Relaxed structures: In0.6875Ga0.3125As/AlAs0.25Sb0.75 on InAs(110)

Each layer is strained to the substrate's lattice, and an alloy is one quasirandom cell.

Bulk In0.6875Ga0.3125As, strained in its (110) plane (16 As, 5 Ga and 11 In atoms), relaxed in r2SCAN+rVV10:
32
Lattice="8.6069 0 0 0 12.172 0 0 0 8.3014" pbc="T T T"
As 2.163 10.55 0.943
As 2.14 4.607 1.04
As 6.468 4.576 1.031
In 4.323 6.145 1.017
In 8.589 6.142 1.015
As 6.442 10.468 1.041
In 4.321 12.067 1.021
In 8.588 12.069 1.023
As 4.301 1.482 3.113
As 8.507 7.707 3.112
In 2.152 9.104 3.146
As 0 1.419 3.219
In 2.151 3.028 3.154
In 6.455 3.019 3.157
As 4.403 7.653 3.211
Ga 6.461 9.111 3.15
As 2.255 4.728 5.187
As 6.354 4.698 5.202
In 8.59 6.145 5.208
Ga 4.325 6.176 5.205
As 6.548 10.582 5.189
In 4.319 12.072 5.205
Ga 8.592 12.09 5.208
As 2.055 10.663 5.274
As 8.595 1.447 7.161
In 2.149 3.037 7.224
In 6.455 3.024 7.225
As 4.302 7.734 7.163
Ga 2.144 9.134 7.222
Ga 6.464 9.119 7.229
As 4.309 1.511 7.264
As 0.004 7.789 7.26

A superlattice of the two layers (32 Al, 40 As, 10 Ga, 22 In and 24 Sb atoms), relaxed in r2SCAN:
128
Lattice="8.6069 0 0 0 12.172 0 0 0 33.6061" pbc="T T T"
As 2.157 10.547 0.945
As 2.15 4.499 1.039
As 6.455 4.454 0.986
In 8.589 6.017 1.043
In 4.321 6.036 1.11
In 4.321 12.045 1.077
In 8.59 12.043 1.128
As 6.447 10.468 1.165
As 8.509 7.61 3.129
In 2.151 9.02 3.119
As 4.303 1.417 3.187
In 2.154 2.947 3.185
In 6.453 2.947 3.167
Ga 6.471 9.032 3.208
As 0 1.366 3.316
As 4.408 7.576 3.268
As 6.356 4.627 5.217
As 2.259 4.654 5.214
In 8.597 6.071 5.249
As 6.555 10.496 5.246
Ga 4.325 6.107 5.265
As 2.056 10.56 5.287
In 4.319 11.979 5.259
Ga 8.6 12.003 5.277
As 8.602 1.364 7.226
In 6.457 2.941 7.241
As 4.307 7.653 7.227
As 4.31 1.425 7.313
In 2.154 2.959 7.254
As 0.007 7.701 7.313
Ga 6.472 9.038 7.279
Ga 2.143 9.053 7.263
As 2.162 10.466 9.299
As 2.145 4.514 9.387
As 6.47 4.487 9.36
In 4.325 6.056 9.377
In 8.594 6.052 9.372
As 6.448 10.395 9.376
In 4.322 11.987 9.379
In 8.593 11.995 9.394
As 4.309 1.39 11.484
In 2.155 2.932 11.503
In 6.455 2.945 11.499
As 8.506 7.615 11.477
In 2.153 9.01 11.507
Ga 6.47 9.035 11.468
As 8.605 1.335 11.599
As 4.413 7.573 11.568
As 2.255 4.658 13.515
As 6.553 10.478 13.508
As 6.346 4.604 13.559
Ga 4.316 6.108 13.572
In 8.588 6.061 13.586
In 4.321 11.982 13.584
Ga 8.605 11.998 13.591
As 2.06 10.566 13.65
Ga 6.474 9.011 15.536
As 0.03 1.378 15.551
As 4.262 1.43 15.648
In 6.453 2.909 15.582
In 2.147 3.026 15.581
As 4.27 7.63 15.572
As 0.032 7.678 15.678
Ga 2.128 9.111 15.66
Al 0.105 0.046 17.632
Al 4.183 6.124 17.57
Al 0.113 6.157 17.612
Sb 6.461 10.715 17.574
Al 4.182 12.128 17.586
As 2.123 4.67 17.691
Sb 6.477 4.684 17.733
As 2.129 10.703 17.662
Al 2.056 3.114 19.649
As 0.067 1.553 19.666
Sb 4.26 1.572 19.693
Sb 0.057 7.741 19.743
Sb 4.237 7.731 19.7
Al 6.449 9.187 19.728
Al 6.575 2.966 19.759
Al 2.148 9.391 19.792
Al 0.121 0.111 21.742
Al 4.284 6.154 21.827
Al 4.175 0.03 21.852
Sb 2.133 4.605 21.864
Sb 6.47 4.602 21.87
Al 0.014 6.178 21.868
As 2.128 10.784 21.874
Sb 6.467 10.784 21.853
Sb 0.05 1.575 23.993
Sb 4.246 1.581 24.009
Al 6.456 3.063 24.026
Sb 0.053 7.724 24.009
Sb 4.246 7.718 23.994
Al 6.465 9.208 24.016
Al 2.133 9.395 23.994
Al 2.142 3.2 24.115
Al 0.117 6.099 26.112
Al 4.178 6.079 26.125
As 2.126 10.761 26.126
Al 4.188 12.156 26.117
Al 0.105 0.073 26.198
As 2.13 4.624 26.151
Sb 6.468 4.629 26.161
Sb 6.469 10.764 26.163
As 0.068 1.572 28.201
Sb 4.26 1.589 28.212
Al 6.575 2.964 28.244
Al 2.057 3.112 28.152
Sb 0.06 7.724 28.21
Sb 4.236 7.72 28.217
Al 2.147 9.384 28.228
Al 6.452 9.172 28.275
Al 0.112 0.106 30.241
Al 4.183 0.014 30.339
Al 4.291 6.138 30.337
Al 0.009 6.178 30.345
As 2.126 10.777 30.319
Sb 2.129 4.598 30.375
Sb 6.476 4.607 30.353
Sb 6.471 10.778 30.409
Al 2.144 9.334 32.402
Sb 0.012 1.569 32.478
Sb 4.29 1.582 32.475
Al 6.459 3.109 32.547
Sb 4.286 7.737 32.458
Sb 0.015 7.752 32.452
Al 2.147 3.135 32.61
Al 6.459 9.255 32.622
